Relaxed structures from a DFT study of In on Se's site in free-standing monolayer 2H-MoSe2

They can include metastable forms and reference structures, such as a clean host or a free molecule. Learned potentials proposed many of the starting structures, and made any amorphous part.

A slab (InMo36Se71, net moment 1 μB), relaxed in HSE06:
108
Lattice="19.6876 0 0 -9.8438 17.05 0 0 0 19" pbc="T T F"
Se -0.001 1.913 7.238
Se 3.308 1.897 7.294
Se 16.378 1.896 7.293
Se -1.649 4.74 7.316
Se 1.649 4.738 7.317
Se -8.226 16.108 7.329
Se 8.226 16.108 7.33
Se 6.571 1.897 7.365
Se 9.844 1.895 7.377
Se 13.116 1.896 7.365
Se 4.929 4.74 7.366
Se 8.206 4.739 7.382
Se 11.481 4.739 7.382
Se 14.758 4.74 7.365
Se -3.288 7.576 7.373
Se 0 7.575 7.364
Se 3.287 7.576 7.374
Se 6.566 7.581 7.388
Se 9.843 7.582 7.392
Se 13.121 7.581 7.387
Se -4.928 10.419 7.387
Se -1.643 10.415 7.379
Se 1.643 10.415 7.379
Se 4.928 10.419 7.388
Se 8.206 10.422 7.392
Se 11.481 10.422 7.392
Se -6.574 13.263 7.378
Se -3.282 13.255 7.376
Se 0 13.255 7.377
Se 3.282 13.255 7.376
Se 6.573 13.263 7.379
Se 9.843 13.263 7.38
Se -4.916 16.095 7.354
Se -1.638 16.099 7.37
Se 1.638 16.099 7.37
Se 4.916 16.095 7.355
Mo 0.001 0.102 8.93
Mo 1.638 2.78 8.896
Mo 18.048 2.783 8.895
Mo 3.265 0.015 8.973
Mo 6.559 0.001 9.012
Mo 13.128 0.001 9.012
Mo 16.424 0.015 8.974
Mo 4.911 2.836 9.001
Mo 8.201 2.84 9.027
Mo 11.486 2.84 9.026
Mo 14.776 2.836 9
Mo -0.001 5.654 8.984
Mo 3.278 5.665 9.004
Mo 6.562 5.68 9.03
Mo 9.844 5.683 9.037
Mo 13.125 5.68 9.029
Mo 16.409 5.666 9.004
Mo -4.921 8.521 9.034
Mo -1.64 8.513 9.021
Mo 1.64 8.513 9.021
Mo 4.92 8.521 9.035
Mo 8.203 8.528 9.042
Mo 11.484 8.528 9.042
Mo -6.567 11.375 9.037
Mo -3.282 11.364 9.031
Mo 0 11.361 9.028
Mo 3.282 11.364 9.031
Mo 6.567 11.375 9.038
Mo 9.844 11.376 9.041
Mo -8.217 14.233 9.018
Mo -4.927 14.212 9.018
Mo -1.642 14.207 9.024
Mo 1.642 14.207 9.024
Mo 4.927 14.212 9.019
Mo 8.216 14.233 9.018
Mo 0 17.048 9.023
Se 3.222 1.881 10.63
Se 16.465 1.883 10.63
Se -1.61 4.644 10.609
Se 1.608 4.642 10.609
Se -4.946 16.118 10.646
Se 4.946 16.119 10.646
Se -8.238 16.196 10.625
Se 8.24 16.196 10.625
Se 6.544 1.892 10.663
Se 9.844 1.89 10.675
Se 13.143 1.893 10.663
Se 4.908 4.722 10.662
Se 8.199 4.73 10.683
Se 11.488 4.73 10.682
Se 14.779 4.722 10.661
Se 0 7.54 10.655
Se -3.271 7.551 10.67
Se 3.27 7.551 10.67
Se 6.558 7.572 10.686
Se 9.844 7.577 10.691
Se 13.13 7.572 10.686
Se -4.922 10.42 10.683
Se -1.64 10.407 10.676
Se 1.639 10.407 10.676
Se 4.921 10.42 10.684
Se 8.203 10.427 10.691
Se 11.485 10.427 10.691
Se -6.574 13.287 10.673
Se -3.287 13.266 10.673
Se 0 13.26 10.674
Se 3.287 13.266 10.674
Se 6.573 13.287 10.674
Se 9.844 13.287 10.679
Se -1.648 16.105 10.669
Se 1.648 16.105 10.669
In -0.005 1.952 11.762

A slab (InMo36Se71, charge -1, net moment 2 μB), relaxed in HSE06:
108
Lattice="19.6876 0 0 -9.8438 17.05 0 0 0 19" pbc="T T F"
Se 0.001 1.894 7.326
Se 3.298 1.89 7.376
Se 6.568 1.894 7.432
Se 9.844 1.894 7.444
Se 13.121 1.894 7.432
Se 16.39 1.89 7.376
Se 4.924 4.737 7.43
Se 8.204 4.736 7.445
Se 11.484 4.735 7.445
Se 14.765 4.737 7.429
Se -1.645 4.753 7.376
Se 1.646 4.752 7.376
Se -3.283 7.581 7.432
Se 0.001 7.589 7.421
Se 3.284 7.581 7.432
Se 6.563 7.578 7.445
Se 9.844 7.578 7.45
Se 13.125 7.578 7.445
Se -4.922 10.419 7.444
Se -1.641 10.424 7.437
Se 1.642 10.424 7.437
Se 4.923 10.419 7.444
Se 8.203 10.419 7.445
Se 11.485 10.419 7.445
Se -6.56 13.257 7.432
Se -3.277 13.258 7.437
Se 0 13.261 7.44
Se 3.278 13.258 7.437
Se 6.561 13.257 7.432
Se 9.844 13.259 7.43
Se -8.191 16.09 7.376
Se -4.912 16.097 7.422
Se -1.636 16.101 7.437
Se 1.637 16.101 7.437
Se 4.913 16.097 7.422
Se 8.192 16.09 7.376
Mo 0 0.025 8.97
Mo 3.275 0.004 9.046
Mo 16.413 0.003 9.046
Mo -1.619 2.829 8.97
Mo 1.619 2.829 8.97
Mo 0.001 5.676 9.046
Mo 6.563 -0.001 9.079
Mo 13.126 -0.001 9.079
Mo 4.911 2.837 9.065
Mo 8.2 2.839 9.091
Mo 11.488 2.839 9.091
Mo 14.778 2.837 9.065
Mo -3.271 5.675 9.065
Mo 3.272 5.675 9.065
Mo 6.559 5.681 9.089
Mo 9.844 5.681 9.096
Mo 13.129 5.681 9.089
Mo -4.918 8.523 9.091
Mo -1.639 8.525 9.079
Mo 1.64 8.525 9.079
Mo 4.919 8.523 9.091
Mo 8.202 8.526 9.097
Mo 11.486 8.526 9.096
Mo -6.562 11.37 9.091
Mo -3.279 11.367 9.09
Mo 0 11.366 9.088
Mo 3.28 11.367 9.09
Mo 6.563 11.37 9.091
Mo 9.844 11.371 9.089
Mo -8.205 14.22 9.065
Mo -4.921 14.209 9.079
Mo -1.64 14.208 9.088
Mo 1.641 14.208 9.088
Mo 4.921 14.209 9.079
Mo 8.206 14.221 9.065
Mo 0 17.048 9.09
Se 3.21 1.892 10.687
Se 6.541 1.893 10.728
Se 9.844 1.892 10.74
Se 13.147 1.893 10.728
Se 16.479 1.892 10.687
Se -1.603 4.675 10.687
Se 1.604 4.675 10.687
Se 4.902 4.724 10.721
Se 8.197 4.732 10.742
Se 11.491 4.732 10.742
Se 14.786 4.724 10.721
Se -3.269 7.559 10.728
Se 0 7.556 10.715
Se 3.269 7.559 10.728
Se 6.556 7.574 10.742
Se 9.844 7.577 10.745
Se 13.132 7.574 10.742
Se -4.92 10.42 10.74
Se -1.639 10.413 10.736
Se 1.64 10.413 10.736
Se 4.92 10.42 10.74
Se 8.204 10.427 10.742
Se 11.485 10.427 10.742
Se -6.572 13.28 10.728
Se -3.285 13.265 10.736
Se 0 13.261 10.738
Se 3.286 13.265 10.736
Se 6.573 13.281 10.728
Se 9.844 13.284 10.721
Se -4.94 16.113 10.715
Se -1.646 16.104 10.736
Se 1.647 16.104 10.736
Se 4.941 16.113 10.715
Se -8.237 16.165 10.687
Se 8.238 16.166 10.687
In 0 1.894 11.674

A slab (InMo36Se71, charge +1), relaxed in rev-vdW-DF2:
108
Lattice="19.8217 0 0 -9.9108 17.1661 0 0 0 19" pbc="T T F"
Se 0 1.907 7.11
Se 3.298 1.931 7.221
Se 16.525 1.931 7.221
Se -1.669 4.751 7.222
Se 1.669 4.751 7.222
Se -8.282 16.206 7.221
Se 8.283 16.206 7.221
Se 6.607 1.917 7.283
Se 9.911 1.914 7.295
Se 13.216 1.917 7.283
Se 4.962 4.772 7.281
Se 8.262 4.771 7.299
Se 11.561 4.772 7.299
Se 14.861 4.772 7.281
Se -3.311 7.623 7.283
Se 0 7.627 7.268
Se 3.312 7.623 7.284
Se 6.612 7.629 7.299
Se 9.911 7.629 7.304
Se 13.211 7.629 7.299
Se -4.961 10.487 7.296
Se -1.655 10.487 7.286
Se 1.656 10.487 7.286
Se 4.962 10.487 7.296
Se 8.261 10.486 7.299
Se 11.561 10.486 7.299
Se -6.616 13.347 7.283
Se -3.307 13.349 7.286
Se 3.308 13.349 7.286
Se 6.617 13.347 7.283
Se 9.911 13.344 7.28
Se 0.001 13.351 7.288
Se -4.957 16.213 7.267
Se -1.652 16.217 7.286
Se 1.653 16.217 7.286
Se 4.958 16.213 7.267
Mo 0 0.09 8.837
Mo -1.573 2.816 8.837
Mo 1.574 2.815 8.837
Mo 3.262 0.024 8.899
Mo 6.594 0.008 8.95
Mo 13.228 0.008 8.95
Mo 16.561 0.024 8.899
Mo 4.93 2.862 8.943
Mo 14.892 2.863 8.943
Mo -3.292 5.699 8.943
Mo 0 5.673 8.9
Mo 3.293 5.699 8.943
Mo -8.273 14.326 8.943
Mo -4.969 14.312 8.95
Mo 4.97 14.312 8.95
Mo 8.274 14.326 8.943
Mo 9.912 0.003 8.962
Mo 8.253 2.863 8.968
Mo 11.57 2.863 8.968
Mo 6.604 5.72 8.969
Mo 9.911 5.722 8.977
Mo 13.219 5.72 8.969
Mo -4.953 8.576 8.968
Mo -1.652 8.567 8.95
Mo 1.653 8.567 8.95
Mo 4.954 8.576 8.968
Mo 8.26 8.583 8.977
Mo 11.563 8.583 8.976
Mo -3.306 11.442 8.962
Mo 0.001 11.438 8.958
Mo 3.307 11.442 8.962
Mo 6.613 11.449 8.968
Mo 9.911 11.448 8.969
Mo 13.21 11.449 8.968
Mo -1.656 14.308 8.957
Mo 1.657 14.308 8.957
Se 3.201 1.907 10.569
Se 6.579 1.908 10.626
Se 9.911 1.906 10.638
Se 13.243 1.908 10.626
Se 16.621 1.907 10.569
Se -1.6 4.679 10.569
Se 1.601 4.679 10.569
Se 4.94 4.758 10.628
Se 8.254 4.765 10.646
Se 11.568 4.765 10.646
Se 14.883 4.758 10.628
Se -3.29 7.604 10.627
Se 0 7.58 10.6
Se 3.291 7.604 10.627
Se 6.602 7.626 10.646
Se 13.22 7.626 10.646
Se -4.955 10.491 10.638
Se -1.65 10.477 10.628
Se 1.651 10.477 10.628
Se 4.956 10.49 10.638
Se 8.26 10.496 10.646
Se 11.563 10.496 10.646
Se -6.622 13.375 10.626
Se -3.314 13.359 10.627
Se 0.001 13.351 10.628
Se 3.315 13.359 10.627
Se 6.623 13.375 10.626
Se 9.911 13.37 10.627
Se -4.997 16.237 10.599
Se -1.663 16.218 10.627
Se 1.665 16.218 10.627
Se 4.999 16.237 10.599
Se -8.31 16.301 10.568
Se 8.311 16.301 10.569
Se 9.911 7.629 10.651
In -0.005 1.908 11.89

A slab (InMo36Se71, net moment 1 μB), relaxed in rev-vdW-DF2:
108
Lattice="19.8217 0 0 -9.9108 17.1661 0 0 0 19" pbc="T T F"
Se 0.014 1.898 7.222
Se 3.299 1.924 7.311
Se 16.54 1.924 7.333
Se -1.656 4.742 7.331
Se 1.669 4.788 7.29
Se -8.273 16.207 7.31
Se 8.25 16.187 7.289
Se 6.607 1.915 7.364
Se 9.916 1.913 7.382
Se 13.226 1.915 7.377
Se 4.963 4.775 7.356
Se 8.266 4.769 7.38
Se 11.571 4.767 7.389
Se 14.875 4.763 7.38
Se -3.305 7.616 7.376
Se -0.003 7.638 7.351
Se 3.31 7.638 7.358
Se 6.612 7.631 7.374
Se 9.917 7.625 7.385
Se 13.22 7.622 7.388
Se -4.957 10.483 7.382
Se -1.658 10.491 7.372
Se 1.65 10.495 7.365
Se 4.956 10.49 7.37
Se 8.26 10.485 7.374
Se 11.565 10.483 7.38
Se -6.613 13.347 7.364
Se 6.603 13.341 7.358
Se 9.909 13.341 7.355
Se -3.309 13.352 7.371
Se -0.005 13.355 7.371
Se 3.299 13.351 7.366
Se -4.963 16.217 7.353
Se -1.655 16.218 7.372
Se 1.649 16.217 7.372
Se 4.948 16.212 7.352
Mo 19.764 0.042 8.914
Mo 1.581 2.892 8.915
Mo 3.269 0.02 8.993
Mo 6.593 0.007 9.034
Mo 9.909 0.002 9.048
Mo 13.222 0.002 9.039
Mo 16.547 0.001 8.993
Mo -1.543 2.802 8.956
Mo 4.935 2.868 9.017
Mo 8.254 2.861 9.05
Mo 14.899 2.856 9.041
Mo -3.282 5.697 9.041
Mo 0.013 5.698 8.992
Mo 3.295 5.717 9.015
Mo 6.605 5.723 9.044
Mo -1.649 8.576 9.038
Mo 1.652 8.58 9.03
Mo 4.955 8.582 9.042
Mo -6.61 11.448 9.049
Mo -3.307 11.445 9.048
Mo -0.002 11.444 9.041
Mo 3.302 11.445 9.04
Mo 6.608 11.445 9.042
Mo 9.909 11.445 9.043
Mo -4.968 14.314 9.034
Mo -1.659 14.309 9.043
Mo 1.651 14.308 9.042
Mo 4.959 14.306 9.03
Mo 8.259 14.315 9.015
Mo 11.547 14.319 9.017
Mo 11.574 2.859 9.057
Mo 9.915 5.719 9.059
Mo 13.227 5.715 9.061
Mo -4.948 8.574 9.057
Mo 8.26 8.582 9.051
Mo 11.567 8.58 9.058
Se 3.198 1.929 10.641
Se -8.329 16.292 10.642
Se 6.576 1.911 10.706
Se 9.909 1.906 10.723
Se 13.245 1.902 10.718
Se 16.627 1.888 10.668
Se -1.58 4.687 10.669
Se 1.615 4.722 10.671
Se 4.937 4.764 10.699
Se 8.252 4.766 10.723
Se 11.571 4.763 10.732
Se 14.894 4.753 10.724
Se -3.284 7.606 10.717
Se 0.005 7.599 10.688
Se 3.294 7.614 10.702
Se 6.602 7.628 10.72
Se 9.911 7.629 10.729
Se 13.223 7.625 10.732
Se -4.955 10.492 10.723
Se -1.651 10.485 10.714
Se 1.65 10.484 10.709
Se 4.953 10.492 10.714
Se 8.258 10.496 10.719
Se 11.561 10.497 10.723
Se -6.626 13.377 10.706
Se -3.317 13.361 10.713
Se -0.003 13.353 10.713
Se 3.309 13.356 10.709
Se 6.616 13.367 10.702
Se 9.906 13.369 10.699
Se -4.997 16.237 10.688
Se -1.667 16.219 10.713
Se 1.658 16.215 10.715
Se 4.985 16.224 10.689
Se 8.284 16.267 10.671
In 0.031 1.892 11.778

A slab (InMo36Se71, charge -1, net moment 2 μB), relaxed in rev-vdW-DF2:
108
Lattice="19.8217 0 0 -9.9108 17.1661 0 0 0 19" pbc="T T F"
Se 0.001 1.907 7.325
Se 3.312 1.908 7.378
Se 6.609 1.908 7.427
Se 9.91 1.908 7.437
Se 13.212 1.908 7.424
Se 16.511 1.908 7.376
Se -1.657 4.775 7.375
Se 1.656 4.774 7.377
Se 4.955 4.768 7.425
Se 8.258 4.768 7.441
Se 11.562 4.768 7.439
Se 14.866 4.768 7.421
Se -3.306 7.632 7.423
Se 0 7.635 7.413
Se 3.305 7.63 7.425
Se 6.607 7.629 7.441
Se 9.91 7.63 7.445
Se 13.214 7.63 7.439
Se -4.957 10.491 7.436
Se -1.652 10.494 7.427
Se 1.653 10.494 7.428
Se 4.957 10.49 7.437
Se 8.259 10.491 7.441
Se 11.563 10.491 7.441
Se -6.607 13.35 7.427
Se 3.302 13.35 7.428
Se 6.608 13.35 7.426
Se -3.302 13.35 7.429
Se 0 13.352 7.43
Se 9.911 13.352 7.425
Se -8.256 16.206 7.38
Se -4.951 16.21 7.416
Se -1.65 16.212 7.429
Se 1.649 16.211 7.428
Se 4.952 16.209 7.415
Se 8.258 16.206 7.378
Mo 0 0.04 9.002
Mo -1.619 2.843 9
Mo 1.619 2.841 9.001
Mo 3.293 0.008 9.065
Mo 6.605 -0.002 9.096
Mo 13.217 -0.002 9.093
Mo 16.532 0.008 9.063
Mo 4.941 2.856 9.084
Mo 8.255 2.858 9.108
Mo 11.567 2.858 9.106
Mo 14.88 2.856 9.081
Mo -3.293 5.713 9.08
Mo -0.001 5.708 9.062
Mo 3.292 5.713 9.083
Mo 6.601 5.719 9.107
Mo 9.911 5.72 9.114
Mo 13.22 5.719 9.105
Mo -4.951 8.581 9.106
Mo -1.65 8.582 9.092
Mo 1.649 8.582 9.093
Mo 4.95 8.581 9.107
Mo 8.257 8.584 9.115
Mo 11.564 8.584 9.114
Mo -6.606 11.449 9.108
Mo -3.301 11.445 9.104
Mo 0 11.444 9.101
Mo 3.302 11.446 9.104
Mo 6.607 11.449 9.108
Mo 9.911 11.45 9.108
Mo -8.261 14.32 9.084
Mo -4.955 14.308 9.096
Mo -1.652 14.305 9.102
Mo 1.652 14.305 9.101
Mo 4.956 14.308 9.094
Mo 8.262 14.32 9.084
Mo 0 17.164 9.104
Se 3.23 1.906 10.732
Se 16.592 1.906 10.729
Se -1.614 4.707 10.729
Se 1.611 4.706 10.729
Se -8.294 16.278 10.731
Se 8.295 16.279 10.731
Se 6.585 1.904 10.768
Se 9.912 1.904 10.777
Se 13.238 1.904 10.766
Se 4.933 4.757 10.762
Se 8.252 4.764 10.781
Se 11.57 4.763 10.78
Se 14.888 4.756 10.759
Se -3.289 7.611 10.765
Se 0 7.605 10.75
Se 3.289 7.612 10.766
Se 6.599 7.626 10.781
Se 9.911 7.629 10.785
Se 13.222 7.625 10.78
Se -4.952 10.491 10.777
Se -1.649 10.484 10.771
Se 1.65 10.484 10.771
Se 4.952 10.492 10.777
Se 8.258 10.499 10.782
Se 11.563 10.498 10.781
Se -6.615 13.372 10.768
Se -3.307 13.355 10.773
Se 0.001 13.351 10.773
Se 3.308 13.356 10.772
Se 6.616 13.373 10.767
Se 9.911 13.376 10.763
Se -4.976 16.225 10.754
Se -1.657 16.213 10.773
Se 1.659 16.213 10.772
Se 4.977 16.225 10.752
In 0 1.91 11.675
